Relaxed surfaces of V32N3 (P2/m)

Miller indices refer to the conventional cell with roughly a = 8.6 Å, b = 3.0 Å, c = 17.3 Å, beta = 90.8°. A slab's termination, or an adsorbate's site, needn't be the most stable one. Unless it was free, the lattice is the bulk crystal's, which may come from another functional.

A (001) slab with O added as an adsorbate (N9OV96), relaxed in RPBE with the first 51 atoms held:
106
Lattice="8.9957 0 0 -2.9986 8.733 0 0 0 30.1715" pbc="T T F"
V 0 0.875 6.199
V 2.999 0.875 6.199
V 5.997 0.875 6.199
V 1.499 3.116 6.198
V 4.498 3.116 6.198
V 7.496 3.116 6.198
V 0 5.361 6.245
V 2.999 5.361 6.245
V 5.997 5.361 6.245
V -1.499 7.486 6.252
V 1.499 7.486 6.252
V 4.498 7.486 6.252
V 0 3.129 8.116
V 2.999 3.129 8.116
V 5.997 3.129 8.116
V 1.499 0.909 8.184
V 4.498 0.909 8.184
V 7.496 0.909 8.184
V -1.499 5.332 8.224
V 1.499 5.332 8.224
V 4.498 5.332 8.224
V 0 7.468 8.278
V 2.999 7.468 8.278
V 5.997 7.468 8.278
V 1.499 2.993 10.138
V 4.498 2.993 10.138
V 7.496 2.993 10.138
V 0 0.94 10.357
V 2.999 0.94 10.357
V 5.997 0.94 10.357
V -1.499 7.604 10.411
V 1.499 7.604 10.411
V 4.498 7.604 10.411
V 0 5.347 10.486
V 2.999 5.347 10.486
V 5.997 5.347 10.486
N -1.499 4.367 11.495
N 1.499 4.367 11.495
N 4.498 4.367 11.495
V 1.499 1.091 12.503
V 4.498 1.091 12.503
V 7.496 1.091 12.503
V 0 3.381 12.483
V 2.999 3.381 12.483
V 5.997 3.381 12.483
V 0 7.732 12.604
V 2.999 7.732 12.604
V 5.997 7.732 12.604
V -1.499 5.745 12.851
V 1.499 5.745 12.851
V 4.498 5.745 12.851
V 0 1.375 14.51
V 2.998 1.375 14.509
V 5.997 1.376 14.511
V 1.5 3.377 14.77
V 4.498 3.377 14.771
V 7.497 3.376 14.773
V 0.002 5.477 14.884
V 2.999 5.479 14.887
V 5.996 5.478 14.883
V -1.499 7.746 14.898
V 1.501 7.75 14.897
V 4.498 7.75 14.898
N 0 0.001 15.878
N 3 0 15.878
N 5.998 0.005 15.879
V 1.5 0.982 16.866
V 4.497 0.986 16.867
V 7.499 0.987 16.871
V 0.003 3.263 16.909
V 3 3.26 16.902
V 5.996 3.262 16.91
V -1.499 5.361 17.024
V 1.508 5.359 17.033
V 4.493 5.36 17.032
V 0.008 7.366 17.26
V 3 7.38 17.269
V 5.99 7.367 17.261
V 1.5 3.034 18.933
V 4.501 3.037 18.933
V 7.496 3.037 18.928
V 0.005 0.986 19.139
V 2.996 0.976 19.127
V 5.999 0.999 19.148
V -1.5 7.577 19.235
V 0.004 5.354 19.338
V 2.997 5.369 19.335
V 5.996 5.354 19.339
V 1.513 7.61 19.263
V 4.487 7.615 19.265
N -1.499 4.387 20.39
N 1.5 4.385 20.417
N 4.497 4.385 20.413
V 2.996 3.129 21.045
V -0.002 3.19 21.092
V 6.005 3.187 21.097
V 1.497 1.018 21.231
V 0.004 7.675 21.229
V 5.991 7.682 21.231
V 4.47 1.081 21.271
V 7.522 1.091 21.28
V 3 7.858 21.35
V -1.499 5.729 21.718
V 1.499 5.763 21.735
V 4.5 5.757 21.734
O 3.001 6.332 22.703

A (001) slab with O added as an adsorbate (N9OV96), relaxed in RPBE with the first 54 atoms held:
106
Lattice="8.9957 0 0 -2.9986 8.733 0 0 0 30.1715" pbc="T T F"
V -1.499 5.758 5.963
V 1.499 5.758 5.963
V 4.498 5.758 5.963
V 1.499 1.033 6.404
V 4.498 1.033 6.404
V 7.496 1.033 6.404
V 0 7.688 6.398
V 2.999 7.688 6.398
V 5.997 7.688 6.398
V 0 3.196 6.587
V 2.999 3.196 6.587
V 5.997 3.196 6.587
N -1.499 4.385 7.278
N 1.499 4.385 7.278
N 4.498 4.385 7.278
V 0 5.362 8.34
V 2.999 5.362 8.34
V 5.997 5.362 8.34
V -1.499 7.592 8.426
V 1.499 7.592 8.426
V 4.498 7.592 8.426
V 0 0.979 8.514
V 2.999 0.979 8.514
V 5.997 0.979 8.514
V 1.499 3.035 8.745
V 4.498 3.035 8.745
V 7.496 3.035 8.745
V 0 7.364 10.404
V 2.999 7.364 10.404
V 5.997 7.364 10.404
V -1.499 5.364 10.663
V 1.499 5.364 10.663
V 4.498 5.364 10.663
V 1.499 0.977 10.791
V 4.498 0.977 10.791
V 7.496 0.977 10.791
V 0 3.254 10.774
V 2.999 3.254 10.774
V 5.997 3.254 10.774
N 0 0 11.782
N 2.999 0 11.782
N 5.997 0 11.782
V 0 5.479 12.789
V 2.999 5.479 12.789
V 5.997 5.479 12.789
V -1.499 7.756 12.772
V 1.499 7.756 12.772
V 4.498 7.756 12.772
V 1.499 3.369 12.901
V 4.498 3.369 12.901
V 7.496 3.369 12.901
V 0 1.369 13.159
V 2.999 1.369 13.159
V 5.997 1.369 13.159
V -1.499 5.746 14.814
V 1.498 5.748 14.817
V 4.498 5.747 14.813
V -0.001 7.731 15.068
V 2.999 7.727 15.068
V 5.997 7.73 15.069
V 1.5 1.088 15.176
V 4.498 1.089 15.177
V 7.497 1.088 15.178
V 0.003 3.383 15.178
V 2.997 3.387 15.178
V 5.998 3.379 15.175
N -1.497 4.362 16.166
N 1.5 4.367 16.173
N 4.497 4.366 16.166
V -0.001 5.339 17.18
V 3 5.341 17.186
V 5.999 5.334 17.174
V 0.005 0.942 17.326
V 2.994 0.943 17.322
V 5.999 0.935 17.307
V -1.497 7.595 17.251
V 1.494 7.598 17.257
V 4.504 7.595 17.259
V 1.501 3.003 17.541
V 4.494 2.994 17.52
V 7.501 2.993 17.525
V -1.496 5.33 19.437
V 4.499 5.327 19.428
V 0.005 7.479 19.397
V 2.998 7.459 19.374
V 5.999 7.462 19.395
V 1.501 0.941 19.49
V 4.506 0.908 19.484
V 7.487 0.898 19.492
V 5.998 3.115 19.523
V 1.503 5.346 19.453
V 0.003 3.15 19.563
V 2.998 3.158 19.557
V 5.989 0.815 21.433
V 7.483 3.136 21.43
V 4.513 3.152 21.425
V 5.994 5.315 21.425
V -1.509 7.41 21.359
V 1.52 7.495 21.43
V 4.492 7.456 21.428
V -0.013 5.415 21.459
V 3.027 5.43 21.452
V 0.081 0.966 21.573
V 2.93 0.98 21.564
V 1.5 3.322 21.584
O 1.502 1.649 22.621
